Relaxed structures: P63/mmc BN(0001) on R-3c RhF3(0001)

8 cells of BN(0001) on 2 of RhF3(0001), with [11-20] along [11-20]; the film is strained by −3.4% and −3.4% in the plane and −1.8% along its normal. The learned potential PET-MAD placed the film on the substrate, for up to three pairs of terminations. DFT then relaxed up to 6 Å on each side of the interface, with the rest of the substrate held and the rest of the film rigid, and the same atoms of each slab alone.

The interface (48 B, 60 F, 48 N and 20 Rh atoms), relaxed in r2SCAN+rVV10:
176
Lattice="-2.4186 4.189 0 -7.2556 -4.189 0 0 0 53.76" pbc="T T F"
F -8.454 0.056 6.931
F -5.666 0.675 6.972
Rh -6.827 -0.967 7.132
F -7.96 -2.611 7.31
F -3.354 2.964 7.332
F -5.062 -1.78 7.354
F -3.136 -0.116 7.44
Rh -4.674 -0.178 8.446
Rh -0.089 0.044 8.378
F -4.05 1.367 9.54
F -1.677 2.8 9.516
F -6.4 -2.765 9.551
F -6.401 -0.036 9.637
F -3.862 -1.394 9.74
F -1.582 -0.015 9.66
Rh -7.231 1.384 10.734
Rh -2.435 1.405 10.704
F -5.629 -1.371 11.855
F -8.091 0 11.855
F -3.254 0 11.855
F -5.629 1.371 11.855
F -0.791 1.371 11.855
F -3.21 2.818 11.855
Rh -7.256 -1.396 12.984
Rh -2.419 -1.396 12.984
F -6.42 -2.793 14.112
F -4.046 -1.422 14.112
F -6.464 0.026 14.112
F -1.627 0.026 14.112
F -4.001 1.396 14.112
F -1.627 2.767 14.112
Rh -4.837 0 15.241
Rh 0 0 15.241
F -8.047 -2.767 16.369
F -5.673 -1.396 16.369
F -8.047 -0.025 16.369
F -3.21 -0.025 16.369
F -5.629 1.422 16.369
F -3.254 2.793 16.369
Rh -4.837 -2.793 17.498
Rh -2.418 1.396 17.498
F -6.464 -2.818 18.626
F -4.046 -1.371 18.626
F -6.42 0 18.626
F -1.583 0 18.626
F -4.046 1.371 18.626
F -1.627 2.818 18.626
Rh -7.256 -1.396 19.755
Rh -2.418 -1.396 19.755
F -5.629 -1.422 20.883
F -8.047 0.026 20.883
F -3.21 0.025 20.883
F -5.673 1.396 20.883
F -0.836 1.396 20.883
F -3.21 2.767 20.883
Rh -4.837 0 22.012
Rh 0 0 22.012
F -8.841 -1.394 23.144
F -4.01 -1.403 23.134
F -6.465 -0.032 23.123
F -4.025 1.423 23.124
F -6.484 -2.776 23.151
F -1.619 -0.009 23.154
Rh -7.261 1.377 24.253
Rh -2.419 1.41 24.283
F -5.613 1.365 25.332
F -5.646 -1.414 25.37
F -8.083 -0.021 25.373
F -3.251 0.011 25.401
F -3.218 2.814 25.422
F -0.846 1.379 25.478
Rh -2.436 -1.391 26.52
Rh -7.245 -1.401 26.567
F -4.016 -1.423 27.618
F -6.369 0 27.591
F -6.477 -2.68 27.725
F -4.068 1.459 27.704
F -8.679 -1.277 27.822
F -1.774 -0.125 27.753
Rh -4.84 -0.025 28.848
B -8.495 -0.862 29.997
B -7.271 -2.947 30.075
N -8.468 0.545 30.137
N -7.283 -1.549 30.223
N -1.23 0.543 30.235
N -2.462 2.631 30.195
B -2.42 1.25 30.309
B -3.645 3.344 30.374
B -6.122 -0.875 30.54
B -7.313 1.232 30.451
N -3.646 0.535 30.596
N -4.88 -1.558 30.692
N -6.076 0.552 30.653
B -3.629 -0.87 30.766
B -4.853 1.274 30.762
N -4.824 2.661 30.811
N -6.894 -2.854 33.547
N -8.102 -0.757 33.547
B -0.857 0.633 33.512
N -2.078 1.325 33.545
B -2.064 2.728 33.512
N -3.28 3.422 33.57
B -6.899 -1.461 33.694
B -8.107 0.636 33.696
B -3.268 0.635 33.831
B -4.476 2.733 33.831
B -4.486 -1.462 34.012
N -5.705 -0.77 33.972
N -3.267 -0.76 33.98
B -5.693 0.632 34.01
N -6.911 1.325 33.975
N -4.476 1.336 33.968
B -6.944 -3.014 37.12
N -6.944 -1.618 37.12
N -4.525 -1.618 37.12
B -8.153 -0.92 37.12
B -5.735 -0.919 37.12
B -3.316 -0.919 37.12
N -8.153 0.477 37.12
N -5.734 0.477 37.12
N -3.316 0.477 37.12
N -0.897 0.477 37.12
B -6.944 1.175 37.12
B -4.525 1.175 37.12
B -2.107 1.175 37.12
N -4.525 2.571 37.12
N -2.106 2.571 37.12
B -3.316 3.269 37.12
N -6.946 -3.012 40.294
B -6.946 -1.616 40.294
B -4.528 -1.616 40.294
N -8.156 -0.918 40.294
N -5.737 -0.918 40.294
N -3.318 -0.918 40.294
B -8.155 0.479 40.294
B -5.737 0.479 40.294
B -3.318 0.479 40.294
B -0.9 0.479 40.294
N -6.946 1.177 40.294
N -4.528 1.177 40.294
N -2.109 1.177 40.294
B -4.528 2.573 40.294
B -2.109 2.573 40.294
N -3.319 3.271 40.294
B -6.936 -3.021 43.543
N -6.936 -1.625 43.543
N -4.517 -1.625 43.543
B -8.145 -0.927 43.543
B -5.727 -0.927 43.543
B -3.308 -0.927 43.543
N -8.145 0.469 43.543
N -5.726 0.469 43.543
N -3.308 0.469 43.543
N -0.889 0.469 43.543
B -6.936 1.168 43.543
B -4.517 1.168 43.543
B -2.099 1.168 43.543
N -4.517 2.564 43.543
N -2.099 2.564 43.543
B -3.308 3.262 43.543
N -6.94 -3.007 46.81
B -6.94 -1.611 46.815
B -4.521 -1.611 46.815
N -8.149 -0.913 46.81
N -5.731 -0.913 46.81
N -3.312 -0.913 46.81
B -8.149 0.484 46.815
B -5.731 0.484 46.815
B -3.312 0.484 46.815
B -0.893 0.484 46.815
N -6.94 1.182 46.81
N -4.522 1.182 46.81
N -2.103 1.182 46.81
B -4.521 2.579 46.815
B -2.103 2.579 46.815
N -3.312 3.276 46.81

The strained slab of P63/mmc BN(0001) alone (48 B and 48 N atoms), relaxed in r2SCAN+rVV10:
96
Lattice="-2.4186 4.189 0 -7.2556 -4.189 0 0 0 30.24" pbc="T T F"
N -0.618 0.479 6.755
B -1.84 1.17 6.806
N -1.827 2.574 6.754
B -3.05 3.264 6.806
B -6.673 -3.016 7.018
B -7.882 -0.921 7.018
N -3.051 0.471 6.992
N -4.261 2.565 6.991
N -6.676 -1.621 7.182
B -3.045 -0.922 7.171
N -7.885 0.473 7.181
B -4.254 1.172 7.171
N -4.245 -1.615 7.442
B -5.467 -0.924 7.389
N -5.454 0.48 7.443
B -6.676 1.171 7.388
B -0.88 0.347 10.246
B -2.089 2.441 10.246
N -6.918 -3.14 10.284
N -8.127 -1.045 10.283
N -2.097 1.04 10.271
N -3.307 3.135 10.271
B -6.92 -1.745 10.419
B -8.129 0.35 10.419
B -3.292 0.35 10.541
B -4.502 2.445 10.541
B -4.505 -1.746 10.709
N -5.723 -1.053 10.672
N -3.288 -1.043 10.686
B -5.714 0.348 10.709
N -6.932 1.042 10.672
N -4.497 1.051 10.686
B -6.919 -3.138 13.807
N -6.919 -1.742 13.807
N -4.5 -1.742 13.807
B -8.128 -1.043 13.807
B -5.71 -1.043 13.807
B -3.291 -1.043 13.807
N -8.128 0.353 13.807
N -5.709 0.353 13.807
N -3.291 0.353 13.807
N -0.872 0.353 13.807
B -6.919 1.051 13.807
B -4.5 1.051 13.807
B -2.082 1.051 13.807
N -4.5 2.447 13.807
N -2.081 2.447 13.807
B -3.291 3.146 13.807
N -6.921 -3.136 16.981
B -6.921 -1.739 16.981
B -4.503 -1.739 16.981
N -8.131 -1.041 16.981
N -5.712 -1.041 16.981
N -3.293 -1.041 16.981
B -8.13 0.355 16.981
B -5.712 0.355 16.981
B -3.293 0.355 16.981
B -0.875 0.355 16.981
N -6.921 1.053 16.981
N -4.503 1.053 16.981
N -2.084 1.053 16.981
B -4.503 2.45 16.981
B -2.084 2.45 16.981
N -3.294 3.148 16.981
B -6.911 -3.145 20.231
N -6.911 -1.749 20.231
N -4.492 -1.749 20.231
B -8.12 -1.05 20.231
B -5.702 -1.05 20.231
B -3.283 -1.05 20.231
N -8.12 0.346 20.231
N -5.702 0.346 20.231
N -3.283 0.346 20.231
N -0.864 0.346 20.231
B -6.911 1.044 20.231
B -4.492 1.044 20.231
B -2.074 1.044 20.231
N -4.492 2.44 20.231
N -2.074 2.44 20.231
B -3.283 3.139 20.231
N -6.915 -3.131 23.498
B -6.915 -1.734 23.503
B -4.496 -1.734 23.503
N -8.124 -1.036 23.498
N -5.706 -1.036 23.498
N -3.287 -1.036 23.498
B -8.124 0.361 23.503
B -5.706 0.361 23.503
B -3.287 0.36 23.503
B -0.868 0.36 23.503
N -6.915 1.058 23.498
N -4.497 1.058 23.498
N -2.078 1.058 23.498
B -4.496 2.455 23.503
B -2.078 2.455 23.503
N -3.287 3.153 23.498
